Relaxed structures from a DFT study of Li on Ga's site in Ga2O3 (C2/m)

They can include metastable forms and reference structures, such as a clean host or a free molecule. Learned potentials proposed many of the starting structures, and made any amorphous part.

A periodic cell (Ga67LiO102, charge -2), relaxed in HSE06:
170
Lattice="-3.3507 -4.5598 -11.2842 -1.3888 -12.1593 5.641 -10.8679 6.0797 -5.6454" pbc="T T T"
Ga -13.525 1.517 -15.265
O -13.069 -4.553 -13.509
O -13.079 -1.521 -13.493
O -13.087 1.507 -13.489
Ga -10.182 -3.025 -12.937
Ga -10.176 0.028 -12.945
O -9.185 -4.544 -12.664
O -9.191 -1.503 -12.657
Ga -13.384 -6.082 -12.341
Ga -13.406 -3.047 -12.329
Ga -13.421 -0.005 -12.327
O -11.521 -6.073 -11.697
O -11.523 -3.021 -11.651
O -11.522 0.001 -11.654
O -5.393 -4.562 -11.637
O -13.579 -7.617 -10.953
O -13.584 -4.537 -10.955
O -7.45 -6.079 -10.912
O -7.434 -3.03 -10.917
O -13.58 -1.513 -10.925
Ga -11.68 1.532 -10.255
Ga -11.686 -10.615 -10.229
Ga -11.701 -7.553 -10.162
Ga -5.565 -6.081 -10.237
Ga -11.698 -4.599 -10.166
Ga -5.545 -3.036 -10.236
Ga -11.681 -1.532 -10.239
O -9.758 -7.608 -9.929
O -3.648 -6.082 -9.911
O -9.756 -4.549 -9.931
O -9.762 -1.52 -9.915
O -9.767 1.515 -9.913
Ga -8.776 -9.117 -9.609
Ga -8.807 -6.078 -9.592
Ga -8.775 -3.039 -9.611
Ga -8.777 -0.001 -9.624
O -12.026 -12.149 -9.081
O -12.03 -9.12 -9.068
O -5.882 -7.61 -9.091
O -12.064 -6.075 -9.124
O -5.884 -4.557 -9.083
O -12.026 -3.03 -9.076
O -5.866 -1.512 -9.079
O -12.017 0.003 -9.092
O -12.022 3.046 -9.094
O -8.258 -9.14 -7.854
O -8.233 -6.08 -7.857
O -8.256 -3.018 -7.857
O -8.318 0.006 -7.85
O -8.319 -12.158 -7.844
Ga -5.432 -10.649 -7.313
Ga -11.524 -9.038 -7.289
Ga -5.465 -7.607 -7.305
Li -11.542 -6.077 -7.291
Ga -5.464 -4.564 -7.3
Ga -11.519 -3.115 -7.297
Ga -5.409 -1.513 -7.3
Ga -11.556 -0.02 -7.318
Ga -11.567 3.035 -7.324
O -4.439 -12.167 -7.031
O -10.571 -10.624 -7.021
O -4.458 -9.119 -7.029
O -10.512 -7.61 -6.987
O -4.472 -6.087 -7.016
O -10.511 -4.545 -6.994
O -4.46 -3.055 -7.013
O -10.566 -1.528 -7.03
O -10.578 1.514 -7.024
O -10.579 4.55 -6.995
Ga -8.665 -13.673 -6.683
Ga -8.666 -10.629 -6.686
Ga -8.701 -7.59 -6.71
Ga -8.701 -4.566 -6.713
Ga -2.54 -3.044 -6.681
Ga -8.658 -1.526 -6.695
Ga -8.662 1.521 -6.691
O -6.767 -13.681 -6.012
O -6.763 -10.658 -6.005
O -12.909 -9.137 -6.015
O -6.789 -7.613 -5.998
O -6.791 -4.551 -5.996
O -6.76 -1.497 -6.009
O -6.764 1.525 -6.007
O -12.97 -6.083 -5.917
O -8.82 -12.167 -5.275
O -8.807 -9.163 -5.253
O -8.807 -6.081 -5.259
O -2.713 -4.576 -5.277
O -8.807 -2.998 -5.265
O -2.733 -1.572 -5.277
O -8.822 0.014 -5.286
O -8.828 3.037 -5.277
Ga -6.922 -12.157 -4.601
Ga -6.941 -9.121 -4.593
Ga -13.075 -7.562 -4.636
Ga -6.959 -6.076 -4.593
Ga -6.947 -3.036 -4.596
Ga -6.93 0.009 -4.602
Ga -6.942 3.051 -4.594
O -5.025 -15.2 -4.272
O -5.011 -12.161 -4.281
O -5.028 -9.121 -4.276
O -5.041 -6.077 -4.269
O -5.04 -3.04 -4.262
O -11.152 -1.52 -4.286
O -5.022 0.01 -4.26
O -11.155 1.519 -4.288
O -11.169 -7.61 -4.23
O -11.168 -4.557 -4.239
Ga -4.021 -13.681 -3.988
Ga -4.025 -10.64 -3.987
Ga -10.17 -9.12 -3.988
Ga -4.052 -7.597 -3.981
Ga -10.185 -6.082 -4.018
Ga -4.051 -4.558 -3.98
Ga -10.17 -3.046 -4
Ga -4.044 -1.52 -3.977
Ga -10.168 -0.001 -3.995
Ga -10.175 3.04 -3.985
O -7.253 -10.648 -3.427
O -7.273 -7.602 -3.429
O -7.278 -4.553 -3.426
O -7.263 -1.504 -3.444
O -7.276 1.529 -3.436
O -3.609 -13.701 -2.21
O -3.608 -10.622 -2.21
O -9.714 -9.122 -2.206
O -3.604 -7.59 -2.206
O -9.724 -6.081 -2.221
O -3.592 -4.555 -2.205
O -9.711 -3.042 -2.224
O -3.601 -1.517 -2.197
O -3.595 1.528 -2.195
Ga -6.791 -10.646 -1.652
Ga -6.826 -7.593 -1.656
Ga -6.821 -1.508 -1.666
Ga -6.835 -4.55 -1.649
O -5.801 -12.161 -1.362
O -5.838 -9.107 -1.364
O -5.841 -6.071 -1.367
O -11.964 -4.567 -1.362
O -5.836 -3.034 -1.379
Ga -3.845 -12.162 -1.062
Ga -10.053 -7.592 -1.059
Ga -10.045 -4.556 -1.058
Ga -3.918 -9.119 -1.041
Ga -3.928 -6.076 -1.045
Ga -3.933 -3.035 -1.038
Ga -3.93 0.004 -1.038
O -2.036 -9.103 -0.374
O -8.17 -7.598 -0.363
O -2.034 -6.077 -0.376
O -8.173 -4.571 -0.36
O -2.04 -3.04 -0.372
O -4.116 -10.587 0.365
O -4.091 -7.583 0.365
O -10.223 -6.089 0.363
O -4.088 -4.562 0.362
Ga -2.204 -10.687 1.011
Ga -2.194 -7.625 1.03
Ga -2.198 -4.57 1.036
O -6.425 -9.106 1.385
O -6.417 -6.075 1.375
Ga -5.426 -10.626 1.667
Ga -5.427 -7.592 1.666
O -2.537 -9.135 2.193
O -2.525 -6.094 2.191
O -2.588 -12.165 2.25
Ga -2.084 -12.166 3.992
Ga -2.076 -9.129 3.963

A periodic cell (Ga67LiO102, charge -1, net moment 1 μB), relaxed in HSE06:
170
Lattice="-3.3507 -4.5598 -11.2842 -1.3888 -12.1593 5.641 -10.8679 6.0797 -5.6454" pbc="T T T"
Ga -13.524 1.518 -15.269
O -13.065 -4.565 -13.498
O -13.061 -1.524 -13.495
O -13.057 1.519 -13.497
Ga -10.171 -3.043 -12.952
Ga -10.186 -0.008 -12.953
O -9.19 -1.52 -12.668
O -9.187 -4.555 -12.626
Ga -13.406 -6.085 -12.347
Ga -13.406 -3.044 -12.339
Ga -13.419 0 -12.339
O -11.515 -6.084 -11.659
O -11.516 -3.048 -11.655
O -11.53 -0.003 -11.657
O -5.383 -4.553 -11.645
O -13.563 -7.598 -10.93
O -7.438 -6.072 -10.922
O -13.558 -4.565 -10.927
O -7.439 -3.038 -10.924
O -13.566 -1.528 -10.922
Ga -11.674 -7.609 -10.255
Ga -11.665 -4.563 -10.265
Ga -11.68 -1.516 -10.252
Ga -11.684 -10.642 -10.248
Ga -5.557 -6.076 -10.223
Ga -5.553 -3.037 -10.226
Ga -11.692 1.517 -10.243
O -9.78 -7.6 -9.936
O -3.636 -6.083 -9.921
O -9.78 -4.561 -9.853
O -9.784 -1.521 -9.944
O -9.784 1.512 -9.914
Ga -8.785 -9.107 -9.607
Ga -8.765 -6.088 -9.588
Ga -8.768 -3.031 -9.59
Ga -8.791 -0.01 -9.614
O -12.026 -12.161 -9.089
O -12.031 -9.122 -9.087
O -5.865 -7.607 -9.085
O -12.022 -6.075 -9.087
O -5.863 -4.555 -9.076
O -12.022 -3.051 -9.085
O -5.856 -1.505 -9.091
O -12.032 -0.002 -9.083
O -12.04 3.037 -9.081
O -8.249 -6.159 -7.883
O -8.248 -2.962 -7.887
O -8.327 -12.156 -7.838
O -8.342 -9.128 -7.834
O -8.341 0.007 -7.842
Ga -5.435 -13.675 -7.301
Ga -5.437 -10.635 -7.298
Ga -11.572 -9.138 -7.31
Ga -5.44 -7.598 -7.303
Ga -11.624 -6.142 -7.316
Ga -5.477 -4.558 -7.275
Ga -11.622 -2.981 -7.314
Ga -5.442 -1.521 -7.308
Ga -11.567 0.015 -7.309
Ga -11.576 3.044 -7.308
O -4.45 -12.156 -7.013
O -10.589 -10.653 -7.015
O -4.441 -9.121 -7.02
O -10.598 -7.613 -7.019
O -4.447 -6.079 -7.029
O -4.444 -3.037 -7.034
O -10.595 -1.51 -7.02
O -10.586 1.531 -7.017
O -10.587 4.559 -7.018
O -10.639 -4.562 -6.939
Ga -8.668 -13.675 -6.676
Ga -8.671 -10.628 -6.673
Ga -8.649 -7.54 -6.698
Li -8.491 -4.56 -6.741
Ga -2.55 -3.045 -6.691
Ga -8.647 -1.581 -6.701
Ga -8.668 1.51 -6.686
O -6.773 -13.676 -6.009
O -6.771 -10.653 -6.001
O -12.917 -9.125 -6.011
O -6.746 -7.643 -5.995
O -12.926 -6.084 -6.008
O -6.746 -1.477 -5.999
O -6.772 1.539 -6.008
O -6.68 -4.56 -5.905
O -8.833 -12.168 -5.272
O -8.83 -9.159 -5.272
O -2.71 -4.561 -5.281
O -2.706 -1.514 -5.274
O -8.825 0.037 -5.279
O -8.831 3.048 -5.283
O -8.799 -6.222 -5.235
O -8.797 -2.899 -5.236
Ga -6.932 -12.149 -4.601
Ga -6.939 -9.105 -4.598
Ga -13.079 -7.61 -4.594
Ga -6.963 -6.054 -4.625
Ga -6.962 -3.065 -4.625
Ga -6.942 -0.013 -4.604
Ga -6.943 3.037 -4.605
O -11.106 -4.563 -4.473
O -5.017 -15.197 -4.291
O -5.013 -12.157 -4.272
O -5.014 -9.129 -4.261
O -11.18 -7.613 -4.27
O -11.173 -1.515 -4.268
O -5.023 0.016 -4.265
O -11.157 1.515 -4.275
O -5.027 -6.089 -4.238
O -5.029 -3.028 -4.244
Ga -4.036 -13.68 -3.981
Ga -4.026 -10.641 -3.976
Ga -10.173 -9.128 -3.991
Ga -4.044 -7.601 -3.973
Ga -10.139 -6.108 -4.022
Ga -4.061 -4.557 -3.982
Ga -10.136 -3.022 -4.021
Ga -4.052 -1.513 -3.973
Ga -10.163 -0.004 -3.995
Ga -10.172 3.036 -3.986
O -7.267 -10.636 -3.438
O -7.248 -7.605 -3.427
O -7.315 -4.56 -3.411
O -7.246 -1.511 -3.428
O -7.272 1.521 -3.44
O -3.574 -13.678 -2.206
O -3.576 -10.64 -2.196
O -9.726 -9.121 -2.21
O -3.574 -7.604 -2.194
O -9.759 -6.075 -2.226
O -3.584 -4.555 -2.202
O -9.754 -3.051 -2.224
O -3.578 -1.506 -2.2
O -3.581 1.528 -2.201
Ga -6.827 -10.636 -1.665
Ga -6.816 -7.595 -1.663
Ga -6.817 -4.56 -1.664
Ga -6.806 -1.521 -1.664
O -5.835 -12.155 -1.379
O -5.836 -9.12 -1.358
O -11.964 -4.558 -1.404
O -5.828 -3.043 -1.361
O -5.83 -6.078 -1.349
Ga -10.061 -7.602 -1.061
Ga -10.055 -4.565 -1.06
Ga -3.945 -12.162 -1.044
Ga -3.94 -9.117 -1.039
Ga -3.924 -6.071 -1.044
Ga -3.923 -3.032 -1.042
Ga -3.923 0.007 -1.03
O -2.055 -9.115 -0.359
O -8.17 -7.59 -0.374
O -2.041 -6.075 -0.361
O -8.173 -4.564 -0.374
O -2.041 -3.038 -0.363
O -4.092 -10.634 0.37
O -4.089 -7.598 0.377
O -10.223 -6.079 0.351
O -4.089 -4.557 0.375
Ga -2.21 -10.639 1.038
Ga -2.201 -4.558 1.048
Ga -2.205 -7.589 1.058
O -6.419 -9.106 1.373
O -6.425 -6.071 1.376
Ga -5.435 -10.626 1.67
Ga -5.435 -7.586 1.673
O -2.517 -12.148 2.199
O -2.515 -9.13 2.201
O -2.549 -6.077 2.212
Ga -2.087 -12.158 3.983
